Relaxed surfaces of Rh2TlO4 (Pmmn)

Miller indices refer to the conventional cell with roughly a = 6.1 Å, b = 12.7 Å, c = 5.3 Å. A slab's termination, or an adsorbate's site, needn't be the most stable one. Unless it was free, the lattice is the bulk crystal's, which may come from another functional.

A (010) slab (16 O, 8 Rh and 4 Tl atoms), relaxed in r2SCAN with the first 10 atoms held:
28
Lattice="5.3073 0 0 0 6.1323 0 0 0 27.1912" pbc="T T F"
O 0.896 4.599 11.349
O 0.866 1.533 11.385
O 3.539 3.076 11.384
O 3.539 6.122 11.384
Tl 4.618 1.533 13.596
Tl 2.411 4.599 13.596
O 0.866 1.533 15.806
O 3.539 3.076 15.808
O 0.896 4.599 15.842
O 3.539 6.122 15.808
Tl 0.892 4.599 7.542
O 1.76 3.073 9.398
O 4.451 4.599 9.393
O 1.76 6.126 9.398
O 4.417 1.533 9.498
Rh 5.307 0.003 10.408
Rh 2.645 1.533 10.395
Rh 5.307 3.064 10.408
Rh 2.664 4.599 10.379
Rh 2.644 1.533 16.726
Rh 5.305 0.002 16.808
Rh 5.305 3.064 16.808
Rh 2.664 4.599 16.832
O 4.44 4.599 17.723
O 1.778 0.026 17.786
O 4.386 1.533 17.781
O 1.778 3.041 17.786
Tl 2.624 1.533 19.684

A (010) slab (16 O, 8 Rh and 4 Tl atoms), relaxed in r2SCAN with the first 10 atoms held:
28
Lattice="5.3073 0 0 0 6.1323 0 0 0 24.9809" pbc="T T F"
Tl 2.897 1.533 11.385
Tl 0.689 4.599 11.385
O 1.769 0.01 13.597
O 4.411 1.533 13.632
O 1.769 3.056 13.597
O 4.441 4.599 13.596
Rh 2.663 4.599 14.55
Rh 0 0 14.583
Rh 2.644 1.533 14.617
Rh 0 3.066 14.583
O 0.877 1.533 7.274
O 3.546 3.075 7.271
O 0.898 4.599 7.295
O 3.546 6.124 7.271
Rh 0.003 0 8.186
Rh 2.655 1.533 8.157
Rh 0.003 3.066 8.186
Rh 2.669 4.599 8.194
O 1.776 0.001 9.182
O 4.425 1.533 9.163
O 1.776 3.065 9.182
O 4.438 4.599 9.19
O 0.861 1.533 15.622
O 0.893 4.599 15.591
O 3.541 0.003 15.656
O 3.541 3.063 15.656
Tl 4.592 1.533 17.431
Tl 2.424 4.599 17.457
